Relaxed structures from a DFT study of an O vacancy holding one H in amorphous Sn-Zn oxide (Sn:Zn = 1:2)

They can include metastable forms and reference structures, such as a clean host or a free molecule. Learned potentials proposed many of the starting structures, and made any amorphous part.

A periodic cell (HO87Sn22Zn44, charge +1), relaxed in r2SCAN:
154
Lattice="12.6214 0 0 0 12.6214 0 0 0 12.6214" pbc="T T T"
Zn 8.15 5.695 0.148
Sn 7.49 2.404 0.197
Zn 11.91 2.113 0.31
O 3.722 3.434 0.405
Zn 1.775 3.545 0.626
O 1.212 5.398 0.573
O 11.687 6.907 0.605
Sn 4.853 8.86 0.62
Zn 10.831 8.656 0.745
Zn 5.174 0.471 0.833
Zn 10.032 0.113 0.85
O 3.208 9.873 0.896
O 11.078 3.725 0.974
O 9.196 11.03 0.974
O 8.11 4.118 1.171
O 4.537 6.916 1.217
O 7.503 7.146 1.238
Zn 1.432 9.064 1.23
Zn 0.277 11.652 1.41
O 8.914 1.623 1.464
Zn 2.665 6.313 1.545
Zn 12.081 5.289 1.627
O 11.72 0.599 1.695
O 6.027 2.219 1.764
O 12.281 9.754 1.776
Sn 4.589 3.576 2.197
O 0.985 2.804 2.276
Sn 9.634 3.372 2.343
O 5.745 9.028 2.437
O 4.69 12.28 2.444
O 10.022 8.421 2.516
H 5.791 4.882 2.591
O 1.858 7.723 2.574
O 3.125 4.878 2.729
Zn 8.852 6.964 2.743
Sn 5.751 7.051 2.826
Zn 9.043 11.031 2.837
O 1.371 12.494 2.826
O 9.927 5.335 3.225
Zn 3.234 0.52 3.282
Zn 7.051 1.443 3.27
Zn 5.092 10.654 3.317
Sn 12.561 1.314 3.407
O 7.673 12.188 3.439
O 0.17 5.243 3.51
O 3.675 2.47 3.626
Sn 11.533 9.16 3.639
O 10.879 2.464 3.739
Sn 1.782 3.87 3.818
O 8.226 3.055 3.861
O 7.301 6.6 4.018
O 10.455 10.745 4.049
O 3.289 10.131 4.151
O 4.343 7.106 4.262
Sn 2.552 8.325 4.325
Zn 1.458 11.223 4.361
O 0.695 9.428 4.518
Zn 7.258 4.555 4.552
Sn 11.285 5.719 4.656
O 1.008 2.32 4.819
O 11.041 7.672 5.047
O 12.466 0.051 5.127
O 6.232 1.26 5.135
Zn 9.546 2.18 5.125
O 5.794 10.78 5.143
O 2.806 12.553 5.177
Sn 7.2 12.146 5.377
Zn 4.631 2.324 5.469
O 5.513 4.214 5.452
O 2.249 4.78 5.495
Zn 3.915 5.706 5.571
O 9.167 0.329 5.744
Zn 10.788 11.752 5.665
Zn 3.991 11.116 5.824
Zn 7.428 7.311 5.904
O 2.687 7.86 6.229
Sn 1.444 0.96 6.326
O 7.822 5.369 6.329
O 8.72 8.73 6.347
O 11.062 5.019 6.426
O 3.117 2.213 6.769
O 11.184 10.306 6.917
O 9.497 2.804 6.962
Zn 1.695 3.75 7.043
Sn 10.579 8.396 7.119
O 6.276 8.145 7.271
Zn 4.349 8.422 7.347
O 7.529 11.511 7.27
Sn 6.143 4.564 7.411
O 0.488 2.287 7.495
O 4.45 5.637 7.494
O 3.885 10.31 7.522
O 1.394 11.965 7.502
Zn 8.865 0.939 7.571
Sn 9.385 4.732 7.605
O 12.323 7.61 7.636
Zn 1.496 8.33 7.723
Sn 7.598 9.559 7.885
Zn 11.351 2.459 8.059
O 5.763 2.794 8.143
O 9.719 6.657 8.235
Zn 12.471 10.924 8.175
Zn 4.078 1.936 8.433
O 1.431 5.116 8.35
Zn 12.221 5.843 8.551
O 10.511 0.833 8.745
O 7.71 4.517 8.786
O 3.189 7.759 8.816
O 4.396 0.097 8.942
O 9.399 9.071 8.936
Sn 2.833 11.351 8.878
Zn 6.297 12.27 8.868
O 10.86 4.162 9.012
O 1.347 9.832 9.041
Sn 3.113 5.787 9.13
O 7.715 1.031 9.168
O 6.621 10.394 9.383
Zn 7.032 2.833 9.695
O 1.662 0.135 10.026
O 11.689 10.936 10.019
O 3.404 2.896 10.056
O 4.787 5.366 10.148
Sn 9.591 7.256 10.214
O 11.679 6.789 10.257
Sn 9.422 0.755 10.386
Zn 9.956 10.266 10.437
Zn 5.928 6.755 10.551
Zn 5.365 9.852 10.581
O 3.5 10.423 10.6
Zn 9.967 4.012 10.704
O 7.577 7.549 10.686
Zn 2.828 8.387 10.662
O 2.123 6.335 10.804
Zn 0.461 9.904 10.856
O 8.745 11.628 10.889
Zn 12.518 12.505 10.911
Sn 2.524 1.522 11.12
O 8.918 2.51 11.22
Zn 4.592 3.862 11.346
O 4.715 8.13 11.349
O 9.376 5.636 11.373
O 6.432 3.404 11.462
O 10.989 0.759 11.73
O 9.76 8.716 11.725
Sn 0.393 6.637 11.752
O 0.943 2.365 11.942
O 1.18 8.504 11.939
O 0.868 11.347 12.254
Zn 2.834 11.305 12.264
O 3.538 0.466 12.411
O 6.766 0.561 12.371
Zn 7.857 8.571 12.395
O 6.408 9.927 12.419
Zn 7.641 11.485 12.514

A periodic cell (HO87Sn22Zn44, charge +1), relaxed in HSE06:
154
Lattice="12.6214 0 0 0 12.6214 0 0 0 12.6214" pbc="T T T"
Zn 8.148 5.684 0.147
Sn 7.489 2.406 0.207
Zn 11.917 2.113 0.324
O 3.736 3.427 0.421
O 1.228 5.404 0.55
Zn 1.792 3.547 0.635
O 11.711 6.898 0.602
Sn 4.858 8.858 0.617
Zn 10.839 8.632 0.749
Zn 10.03 0.131 0.85
Zn 5.163 0.496 0.83
O 3.219 9.861 0.877
O 11.079 3.721 0.997
O 9.188 11.052 0.989
O 8.12 4.111 1.171
O 4.558 6.925 1.23
O 7.505 7.144 1.237
Zn 1.434 9.06 1.227
Zn 0.265 11.653 1.415
O 8.915 1.639 1.463
Zn 12.105 5.278 1.62
Zn 2.675 6.31 1.559
O 11.719 0.603 1.706
O 6.031 2.23 1.77
O 12.285 9.751 1.787
Sn 4.589 3.574 2.206
O 0.98 2.81 2.285
Sn 9.634 3.37 2.349
O 5.744 9.039 2.427
O 4.681 12.293 2.438
O 10.045 8.4 2.524
H 5.783 4.863 2.597
O 1.879 7.729 2.576
O 3.109 4.856 2.722
Zn 8.846 6.963 2.74
Sn 5.748 7.082 2.836
Zn 9.036 11.033 2.847
O 1.358 12.502 2.83
O 9.919 5.333 3.233
Zn 3.224 0.522 3.283
Zn 7.047 1.445 3.278
Zn 5.088 10.671 3.313
Sn 12.562 1.317 3.409
O 0.163 5.241 3.523
O 7.683 12.197 3.466
O 3.68 2.475 3.625
Sn 11.535 9.161 3.638
O 10.877 2.452 3.731
Sn 1.775 3.869 3.82
O 8.233 3.059 3.86
O 7.282 6.607 4.01
O 3.287 10.131 4.146
O 10.452 10.726 4.053
O 4.335 7.107 4.249
Sn 2.553 8.336 4.318
Zn 1.451 11.228 4.359
O 0.695 9.426 4.499
Zn 7.257 4.555 4.556
Sn 11.276 5.736 4.643
O 1.017 2.312 4.808
O 11.064 7.678 5.045
O 12.458 0.064 5.125
Zn 9.548 2.173 5.122
O 5.789 10.809 5.134
O 6.237 1.26 5.151
O 2.788 12.553 5.178
Sn 7.197 12.155 5.387
Zn 4.625 2.327 5.467
O 5.52 4.208 5.466
O 2.26 4.763 5.488
Zn 3.912 5.713 5.58
Zn 10.783 11.742 5.662
O 9.158 0.328 5.765
Zn 3.99 11.124 5.816
Zn 7.433 7.31 5.909
O 2.684 7.854 6.206
Sn 1.438 0.961 6.32
O 7.813 5.371 6.334
O 11.026 5.042 6.397
O 8.736 8.713 6.362
O 3.112 2.194 6.774
O 11.185 10.294 6.924
O 9.503 2.823 6.954
Zn 1.707 3.74 7.044
Sn 10.583 8.394 7.127
O 6.283 8.168 7.258
Zn 4.351 8.436 7.339
O 7.519 11.482 7.254
Sn 6.146 4.553 7.408
O 0.48 2.286 7.469
O 4.474 5.639 7.504
O 3.849 10.308 7.506
O 1.39 11.988 7.513
Zn 8.876 0.977 7.58
Sn 9.385 4.744 7.596
O 12.316 7.612 7.645
Zn 1.498 8.334 7.708
Sn 7.61 9.552 7.881
Zn 11.353 2.474 8.059
O 5.753 2.805 8.157
O 9.721 6.657 8.248
Zn 12.47 10.931 8.18
Zn 4.079 1.919 8.438
O 1.454 5.109 8.352
Zn 12.236 5.849 8.572
O 10.506 0.862 8.766
O 7.713 4.505 8.763
O 3.195 7.757 8.801
O 4.397 0.073 8.917
O 9.392 9.061 8.934
Sn 2.828 11.352 8.867
Zn 6.306 12.25 8.855
O 10.85 4.174 8.998
O 1.351 9.837 9.03
Sn 3.118 5.8 9.124
O 7.718 1.022 9.168
O 6.627 10.372 9.372
Zn 7.032 2.829 9.699
O 1.663 0.123 10.034
O 11.686 10.934 10.022
O 3.408 2.855 10.075
O 4.755 5.368 10.166
Sn 9.592 7.248 10.218
O 11.677 6.779 10.275
Sn 9.416 0.76 10.392
Zn 9.951 10.261 10.434
Zn 5.909 6.757 10.558
Zn 2.831 8.388 10.65
Zn 5.365 9.862 10.585
O 3.497 10.423 10.58
Zn 9.947 4.014 10.686
O 7.581 7.516 10.689
O 2.101 6.36 10.77
Zn 0.478 9.918 10.847
O 8.759 11.638 10.896
Zn 12.504 12.499 10.919
Sn 2.51 1.504 11.125
O 8.909 2.505 11.216
Zn 4.592 3.839 11.344
O 9.38 5.638 11.372
O 4.714 8.136 11.356
O 6.438 3.4 11.472
O 10.981 0.773 11.73
Sn 0.402 6.648 11.75
O 9.763 8.703 11.719
O 1.175 8.507 11.936
O 0.957 2.356 11.958
O 0.867 11.35 12.259
Zn 2.832 11.296 12.251
O 3.541 0.456 12.389
O 6.776 0.57 12.39
Zn 7.853 8.553 12.384
O 6.407 9.917 12.418
Zn 7.64 11.486 12.514

A periodic cell (O88Sn22Zn44), relaxed in r2SCAN:
154
Lattice="12.6214 0 0 0 12.6214 0 0 0 12.6214" pbc="T T T"
Sn 7.51 2.368 0.181
Zn 8.203 5.687 0.17
Zn 11.947 2.099 0.313
O 3.745 3.392 0.384
Zn 1.803 3.541 0.635
O 1.206 5.382 0.556
O 11.688 6.894 0.576
Sn 4.894 8.804 0.631
Zn 10.846 8.648 0.726
Zn 10.062 0.095 0.827
Zn 5.221 0.435 0.855
O 3.239 9.828 0.879
O 11.11 3.697 0.978
O 9.239 11.002 0.959
O 8.2 4.062 1.085
O 4.495 6.896 1.2
O 7.559 7.169 1.156
Zn 1.467 9.037 1.229
Zn 0.31 11.632 1.403
O 8.934 1.582 1.458
Zn 2.653 6.307 1.541
Zn 12.077 5.283 1.609
O 11.746 0.57 1.685
O 6.045 2.181 1.748
O 12.315 9.742 1.76
Sn 4.612 3.554 2.189
O 0.991 2.77 2.267
Sn 9.651 3.348 2.332
O 4.696 12.214 2.438
O 10.062 8.419 2.499
O 5.741 8.939 2.452
O 1.827 7.697 2.594
O 3.093 4.822 2.666
Zn 8.811 7.03 2.745
O 5.948 4.907 2.762
Sn 5.706 6.921 2.85
Zn 9.068 11.017 2.821
O 1.395 12.473 2.825
O 9.924 5.346 3.162
Zn 3.265 0.496 3.278
Zn 7.096 1.438 3.26
Zn 5.103 10.579 3.304
Sn 12.577 1.289 3.401
O 7.689 12.163 3.422
O 0.165 5.222 3.494
O 3.688 2.441 3.62
Sn 11.561 9.154 3.623
O 10.897 2.436 3.731
O 8.251 3.037 3.85
Sn 1.78 3.851 3.804
O 7.341 6.799 4.035
O 10.486 10.743 4.031
O 3.296 10.1 4.152
O 4.29 7.071 4.288
Sn 2.556 8.29 4.34
Zn 7.124 4.56 4.385
Zn 1.485 11.203 4.357
O 0.704 9.42 4.526
Sn 11.259 5.72 4.606
O 1.023 2.298 4.812
O 11.052 7.671 5.034
O 12.487 0.032 5.125
O 6.247 1.229 5.121
Zn 9.541 2.17 5.108
O 5.808 10.746 5.129
O 2.827 12.534 5.178
Sn 7.21 12.114 5.359
Zn 4.636 2.285 5.458
O 5.471 4.15 5.5
O 2.243 4.769 5.48
Zn 3.949 5.623 5.559
O 9.178 0.305 5.727
Zn 10.804 11.739 5.655
Zn 4.009 11.086 5.816
Zn 7.427 7.332 5.893
Sn 1.459 0.946 6.321
O 7.796 5.336 6.27
O 2.678 7.898 6.259
O 11.052 5.003 6.371
O 8.733 8.75 6.354
O 3.122 2.195 6.771
O 9.514 2.783 6.949
O 11.214 10.3 6.908
Zn 1.703 3.737 7.033
Sn 10.592 8.392 7.101
O 6.291 8.139 7.298
Zn 4.357 8.409 7.349
O 7.53 11.496 7.26
Sn 6.164 4.54 7.392
O 0.494 2.276 7.482
Sn 9.376 4.733 7.54
O 4.471 5.633 7.499
O 3.926 10.312 7.533
O 1.417 11.962 7.508
Zn 8.88 0.913 7.552
O 12.329 7.596 7.632
Zn 1.496 8.329 7.742
Sn 7.617 9.548 7.903
Zn 11.346 2.46 8.016
O 5.78 2.779 8.155
O 9.72 6.655 8.191
Zn 12.491 10.923 8.174
O 1.449 5.105 8.343
Zn 4.089 1.934 8.434
Zn 12.227 5.821 8.534
O 10.539 0.815 8.716
O 7.738 4.5 8.764
O 3.202 7.752 8.829
O 4.42 0.097 8.948
O 9.447 9.073 8.923
Sn 2.862 11.347 8.882
Zn 6.315 12.264 8.855
O 10.863 4.171 8.961
O 1.366 9.834 9.041
Sn 3.135 5.777 9.123
O 7.746 1.008 9.153
O 6.655 10.403 9.4
Zn 7.057 2.809 9.681
O 1.711 0.142 10.03
O 11.727 10.947 10.021
O 3.423 2.896 10.054
O 4.81 5.368 10.151
O 11.69 6.769 10.236
Sn 9.606 7.252 10.175
Sn 9.463 0.738 10.364
Zn 10.002 10.255 10.433
Zn 5.969 6.758 10.508
Zn 9.93 4.011 10.633
O 7.596 7.603 10.583
Zn 5.396 9.849 10.596
O 3.524 10.407 10.596
Zn 2.866 8.362 10.683
O 2.14 6.312 10.8
Zn 0.5 9.906 10.857
O 8.79 11.615 10.885
Zn 12.57 12.514 10.912
Sn 2.581 1.516 11.142
O 8.942 2.486 11.19
Zn 4.621 3.867 11.344
O 9.353 5.632 11.319
O 4.758 8.117 11.339
O 6.444 3.351 11.442
O 11.026 0.754 11.716
Sn 0.403 6.622 11.732
O 9.793 8.702 11.695
O 1.197 8.486 11.931
O 0.984 2.338 11.951
O 0.912 11.341 12.248
Zn 2.882 11.279 12.275
O 3.589 0.436 12.415
O 6.795 0.521 12.36
Zn 7.88 8.55 12.35
O 6.428 9.913 12.424
Zn 7.678 11.453 12.503

A periodic cell (O88Sn22Zn44), relaxed in HSE06:
154
Lattice="12.6214 0 0 0 12.6214 0 0 0 12.6214" pbc="T T T"
Sn 7.509 2.371 0.19
Zn 8.221 5.673 0.167
Zn 11.953 2.099 0.323
O 3.761 3.402 0.406
O 1.22 5.385 0.536
Zn 1.821 3.542 0.642
O 11.712 6.883 0.569
Sn 4.903 8.797 0.633
Zn 10.854 8.622 0.729
Zn 10.06 0.113 0.828
Zn 5.206 0.461 0.852
O 3.255 9.815 0.859
O 11.107 3.691 0.998
O 9.233 11.026 0.975
O 8.205 4.056 1.089
O 7.579 7.165 1.138
O 4.504 6.902 1.21
Zn 1.473 9.034 1.226
Zn 0.3 11.633 1.406
O 8.934 1.597 1.456
Zn 12.095 5.271 1.6
Zn 2.659 6.301 1.557
O 11.747 0.574 1.693
O 6.047 2.199 1.756
O 12.322 9.739 1.769
Sn 4.611 3.556 2.204
O 0.985 2.778 2.276
Sn 9.65 3.345 2.337
O 5.735 8.93 2.449
O 4.69 12.22 2.43
O 10.09 8.393 2.506
O 1.846 7.704 2.599
O 3.079 4.805 2.671
Zn 8.797 7.037 2.738
O 5.925 4.918 2.776
Zn 9.061 11.023 2.832
O 1.383 12.481 2.827
Sn 5.686 6.925 2.866
O 9.915 5.342 3.167
Zn 3.26 0.495 3.278
Zn 7.088 1.441 3.269
Zn 5.1 10.585 3.297
Sn 12.578 1.292 3.401
O 7.701 12.176 3.45
O 0.153 5.221 3.504
O 3.696 2.442 3.617
Sn 11.563 9.156 3.62
O 10.893 2.421 3.722
O 8.256 3.041 3.849
Sn 1.764 3.854 3.807
O 7.324 6.813 4.028
O 10.482 10.724 4.035
O 3.291 10.099 4.148
O 4.274 7.071 4.286
Sn 2.553 8.302 4.338
Zn 7.119 4.56 4.385
Zn 1.479 11.208 4.354
O 0.703 9.42 4.507
Sn 11.245 5.738 4.59
O 1.031 2.291 4.8
O 11.075 7.678 5.031
O 12.481 0.045 5.121
O 6.249 1.229 5.137
Zn 9.542 2.165 5.106
O 5.803 10.775 5.117
O 2.811 12.534 5.178
Sn 7.206 12.125 5.368
Zn 4.629 2.291 5.457
O 5.474 4.15 5.51
O 2.245 4.752 5.476
Zn 3.94 5.626 5.573
O 9.171 0.305 5.748
Zn 10.8 11.73 5.652
Zn 4.009 11.095 5.807
Zn 7.43 7.334 5.892
O 2.671 7.897 6.242
Sn 1.455 0.946 6.314
O 11.011 5.023 6.338
O 7.786 5.341 6.278
O 8.748 8.734 6.369
O 3.117 2.177 6.777
O 9.516 2.801 6.941
O 11.217 10.29 6.914
Zn 1.711 3.727 7.038
Sn 10.597 8.392 7.107
O 7.519 11.468 7.244
O 6.296 8.162 7.285
Zn 4.357 8.425 7.345
Sn 6.167 4.531 7.387
O 0.484 2.273 7.456
Sn 9.374 4.743 7.531
O 4.489 5.627 7.511
O 3.896 10.315 7.517
O 1.416 11.982 7.516
Zn 8.889 0.951 7.56
O 12.322 7.599 7.639
Zn 1.497 8.332 7.73
Sn 7.627 9.542 7.899
Zn 11.348 2.473 8.018
O 5.772 2.79 8.162
O 9.727 6.653 8.202
Zn 12.492 10.931 8.177
O 1.472 5.099 8.348
Zn 4.092 1.921 8.439
Zn 12.242 5.827 8.552
O 10.531 0.843 8.739
O 7.74 4.487 8.741
O 3.21 7.749 8.819
Zn 6.321 12.245 8.843
O 4.419 0.076 8.927
O 10.855 4.181 8.945
O 9.44 9.065 8.918
Sn 2.859 11.348 8.871
O 1.373 9.84 9.03
Sn 3.142 5.788 9.121
O 7.748 0.999 9.153
O 6.66 10.384 9.389
Zn 7.054 2.804 9.681
O 1.707 0.129 10.034
O 11.727 10.94 10.023
O 3.427 2.856 10.074
O 4.784 5.37 10.169
Sn 9.611 7.246 10.175
O 11.695 6.76 10.252
Sn 9.454 0.744 10.371
Zn 9.997 10.251 10.428
Zn 5.956 6.758 10.514
Zn 9.916 4.01 10.614
O 7.606 7.574 10.577
Zn 5.4 9.86 10.604
O 3.526 10.41 10.578
Zn 2.877 8.363 10.675
O 2.125 6.329 10.773
Zn 0.52 9.917 10.849
O 8.804 11.626 10.894
Zn 12.554 12.504 10.918
Sn 2.563 1.496 11.142
O 8.934 2.482 11.188
Zn 4.621 3.846 11.345
O 9.364 5.632 11.31
O 4.763 8.123 11.347
O 6.447 3.338 11.448
O 11.018 0.766 11.714
Sn 0.416 6.631 11.73
O 9.802 8.691 11.685
O 1.199 8.486 11.926
O 0.996 2.332 11.965
Zn 7.88 8.533 12.332
O 0.914 11.343 12.252
Zn 2.884 11.271 12.263
O 3.585 0.433 12.397
O 6.804 0.53 12.386
O 6.431 9.902 12.427
Zn 7.677 11.454 12.508

A periodic cell (HO87Sn22Zn44, net moment 1 μB), relaxed in r2SCAN:
154
Lattice="12.6214 0 0 0 12.6214 0 0 0 12.6214" pbc="T T T"
Sn 7.496 2.382 0.142
Zn 8.235 5.667 0.096
O 3.666 3.127 0.199
Zn 11.956 2.125 0.394
Zn 1.744 3.521 0.51
O 11.951 6.975 0.668
Zn 10.903 8.6 0.706
Sn 5.156 8.755 0.724
Zn 10.002 0.13 0.846
Zn 5.281 0.398 0.812
O 10.885 3.626 0.936
O 7.737 7.278 0.927
O 3.364 9.608 0.879
O 9.218 11.016 0.95
O 8.033 4.109 1.127
Zn 1.463 8.931 1.185
Zn 11.972 5.179 1.431
Zn 0.291 11.624 1.412
O 8.823 1.585 1.498
O 11.667 0.508 1.733
O 6 2.151 1.674
O 4.919 7.057 1.764
O 12.337 9.735 1.786
Sn 4.511 3.503 2.003
O 0.826 2.716 2.183
O 2.756 4.7 2.159
Zn 3.141 6.53 2.291
Sn 9.524 3.353 2.355
O 4.606 12.391 2.44
H 5.571 4.766 2.463
O 10.039 8.385 2.451
O 6.018 9.381 2.478
Zn 8.748 6.994 2.574
O 1.731 7.73 2.705
Zn 8.962 11.009 2.8
O 1.335 12.497 2.843
O 9.819 5.336 3.144
Zn 7 1.422 3.22
Zn 3.137 0.606 3.257
Zn 5.03 10.827 3.336
Sn 12.472 1.282 3.413
O 0.058 5.181 3.351
O 7.611 12.167 3.44
O 3.585 2.565 3.545
Sn 5.698 7.715 3.588
Sn 11.488 9.17 3.587
O 10.799 2.448 3.741
Sn 1.667 3.845 3.661
O 8.134 3.053 3.866
O 7.344 6.57 3.961
O 10.376 10.724 4.037
O 3.904 6.943 4.223
O 3.25 10.098 4.189
Zn 1.411 11.284 4.393
Zn 7.175 4.602 4.475
Sn 11.209 5.717 4.528
Sn 2.305 8.401 4.498
O 0.573 9.532 4.616
O 0.992 2.304 4.754
O 11.071 7.669 4.994
O 12.431 0.057 5.146
O 6.18 1.255 5.096
Zn 9.474 2.194 5.13
O 5.735 10.811 5.164
O 2.802 12.592 5.162
O 2.141 4.794 5.33
Zn 4.606 2.35 5.404
O 5.463 4.236 5.444
Sn 7.17 12.151 5.387
Zn 3.835 5.599 5.639
Zn 10.755 11.73 5.647
O 9.133 0.327 5.725
Zn 3.937 11.135 5.849
Zn 7.521 7.279 5.933
Sn 1.445 1.001 6.316
O 11.012 4.989 6.297
O 7.805 5.338 6.302
O 8.758 8.73 6.337
O 2.647 7.921 6.359
O 3.112 2.278 6.725
O 11.221 10.348 6.935
O 9.481 2.787 6.971
Zn 1.676 3.812 6.963
Sn 10.64 8.423 7.071
O 6.311 8.12 7.293
O 7.55 11.473 7.26
O 0.481 2.352 7.438
Sn 6.147 4.56 7.406
Zn 4.376 8.434 7.431
O 4.435 5.625 7.49
O 3.899 10.309 7.534
O 1.442 12.02 7.502
Zn 8.884 0.893 7.569
Sn 9.397 4.729 7.566
O 12.361 7.587 7.57
Zn 1.5 8.349 7.857
Sn 7.653 9.525 7.917
Zn 11.346 2.458 8.025
O 5.783 2.779 8.112
O 9.767 6.654 8.156
Zn 12.495 11.034 8.202
O 1.49 5.158 8.318
Zn 4.085 1.913 8.381
Zn 12.243 5.825 8.486
O 10.544 0.825 8.711
O 7.725 4.526 8.764
O 4.451 0.087 8.905
O 3.243 7.758 8.923
O 9.519 9.088 8.882
Sn 2.879 11.338 8.914
Zn 6.336 12.237 8.88
O 10.897 4.18 8.962
O 1.348 9.881 9.029
O 7.756 0.999 9.165
Sn 3.165 5.781 9.169
O 6.627 10.357 9.377
Zn 7.098 2.809 9.644
O 3.398 2.833 10.011
O 1.805 0.081 10.06
O 4.908 5.338 10.077
Sn 9.698 7.25 10.132
O 11.812 11.066 10.072
O 11.766 6.811 10.178
Sn 9.493 0.736 10.38
Zn 10.119 10.284 10.377
Zn 6.088 6.71 10.494
O 7.69 7.619 10.458
Zn 5.421 9.764 10.62
O 3.566 10.298 10.589
Zn 10.095 3.989 10.728
Zn 2.986 8.28 10.841
O 8.817 11.579 10.795
O 2.309 6.232 10.939
Zn 0.551 9.922 10.857
Zn 0.064 12.598 11.081
Sn 2.715 1.427 11.197
O 8.955 2.514 11.17
Zn 4.617 3.813 11.226
O 9.47 5.641 11.309
O 6.443 3.36 11.398
O 4.891 7.98 11.48
O 9.945 8.716 11.621
Sn 0.45 6.541 11.672
O 10.995 0.758 11.769
O 1.24 8.443 11.877
O 1.005 1.886 12.046
Zn 8.032 8.634 12.201
O 3.765 0.218 12.29
O 6.839 0.526 12.289
Zn 2.962 11.11 12.329
O 1 11.262 12.314
O 6.514 9.918 12.35
Zn 7.723 11.467 12.425
O 0.481 4.734 12.47

A periodic cell (HO87Sn22Zn44, net moment 1 μB), relaxed in HSE06:
154
Lattice="12.6214 0 0 0 12.6214 0 0 0 12.6214" pbc="T T T"
Zn 8.26 5.65 0.099
Sn 7.497 2.381 0.155
O 3.684 3.139 0.231
Zn 11.957 2.116 0.396
Zn 1.76 3.514 0.526
O 11.945 6.974 0.66
Zn 10.889 8.587 0.712
Sn 5.127 8.773 0.714
Zn 10.006 0.139 0.849
Zn 5.253 0.434 0.804
O 7.769 7.254 0.936
O 3.352 9.62 0.864
O 10.909 3.628 0.96
O 9.209 11.035 0.965
O 8.056 4.095 1.127
Zn 1.451 8.921 1.184
Zn 11.999 5.183 1.445
Zn 0.283 11.622 1.416
O 8.835 1.598 1.493
O 11.674 0.518 1.736
O 6.009 2.167 1.687
O 4.924 7.073 1.745
O 12.335 9.733 1.798
Sn 4.514 3.502 2.022
O 0.84 2.718 2.202
O 2.768 4.693 2.198
Zn 3.16 6.519 2.303
Sn 9.54 3.347 2.355
O 4.602 12.402 2.435
H 5.565 4.775 2.452
O 10.057 8.378 2.47
O 5.997 9.386 2.455
Zn 8.762 6.987 2.587
O 1.756 7.731 2.705
Zn 8.963 11.007 2.813
O 1.325 12.499 2.845
Zn 7.007 1.429 3.231
O 9.838 5.328 3.15
Zn 3.131 0.602 3.26
Zn 5.034 10.838 3.33
Sn 12.481 1.286 3.412
O 0.069 5.179 3.382
O 3.595 2.561 3.55
O 7.632 12.18 3.467
Sn 5.71 7.718 3.556
Sn 11.494 9.171 3.591
O 10.805 2.43 3.732
Sn 1.673 3.84 3.675
O 8.155 3.059 3.861
O 7.341 6.576 3.965
O 10.383 10.711 4.041
O 3.929 6.963 4.219
O 3.25 10.106 4.183
Zn 1.402 11.288 4.394
Zn 7.189 4.603 4.481
Sn 11.213 5.73 4.525
Sn 2.322 8.414 4.48
O 0.584 9.522 4.595
O 0.999 2.297 4.752
O 11.095 7.671 4.992
O 12.429 0.067 5.141
O 6.196 1.261 5.116
Zn 9.482 2.186 5.125
O 5.735 10.845 5.154
O 2.785 12.59 5.164
O 2.173 4.768 5.333
Zn 4.606 2.355 5.405
Sn 7.171 12.163 5.395
O 5.477 4.232 5.451
Zn 3.846 5.617 5.641
Zn 10.754 11.724 5.646
O 9.129 0.327 5.75
Zn 3.941 11.143 5.841
Zn 7.518 7.282 5.929
Sn 1.442 0.998 6.311
O 10.982 5.012 6.279
O 7.8 5.342 6.312
O 2.641 7.917 6.329
O 8.771 8.718 6.345
O 3.112 2.252 6.732
O 11.22 10.332 6.935
O 9.493 2.805 6.959
Zn 1.695 3.795 6.969
Sn 10.636 8.419 7.08
O 7.537 11.45 7.243
O 6.317 8.144 7.275
O 0.48 2.343 7.422
Sn 6.154 4.545 7.396
Zn 4.377 8.448 7.416
O 4.461 5.619 7.498
O 3.868 10.31 7.519
O 1.436 12.034 7.507
Zn 8.893 0.938 7.579
Sn 9.396 4.738 7.557
O 12.347 7.594 7.586
Zn 1.501 8.352 7.832
Sn 7.656 9.523 7.903
Zn 11.352 2.47 8.025
O 5.774 2.786 8.119
O 9.764 6.652 8.168
Zn 12.495 11.026 8.199
O 1.509 5.151 8.316
Zn 4.088 1.897 8.39
Zn 12.254 5.83 8.504
O 10.536 0.854 8.737
O 7.728 4.505 8.741
O 4.443 0.063 8.891
O 10.89 4.189 8.945
O 3.252 7.757 8.9
O 9.498 9.079 8.876
Sn 2.87 11.336 8.902
Zn 6.338 12.219 8.868
O 1.352 9.88 9.018
O 7.754 0.992 9.165
Sn 3.168 5.795 9.159
O 6.633 10.338 9.364
Zn 7.088 2.803 9.649
O 3.403 2.796 10.03
O 1.79 0.065 10.057
O 4.868 5.337 10.103
Sn 9.688 7.244 10.133
O 11.795 11.043 10.062
O 11.755 6.801 10.193
Sn 9.48 0.739 10.387
Zn 10.094 10.275 10.376
Zn 6.058 6.71 10.508
O 7.684 7.584 10.463
Zn 5.418 9.772 10.616
O 3.56 10.303 10.571
Zn 10.062 3.984 10.69
Zn 2.974 8.282 10.821
Zn 0.554 9.924 10.848
O 8.82 11.593 10.813
O 2.273 6.263 10.893
Zn 0.033 12.576 11.064
Sn 2.682 1.408 11.186
O 8.948 2.502 11.175
Zn 4.615 3.791 11.237
O 9.468 5.635 11.291
O 6.446 3.347 11.409
O 4.875 7.992 11.482
O 9.931 8.702 11.613
Sn 0.443 6.55 11.674
O 10.988 0.762 11.762
O 1.229 8.443 11.877
O 1.009 1.919 12.042
Zn 8.01 8.599 12.197
O 3.745 0.227 12.276
O 6.843 0.533 12.319
O 6.506 9.903 12.348
Zn 2.943 11.115 12.305
O 0.981 11.27 12.309
Zn 7.712 11.461 12.436
O 0.535 4.776 12.508
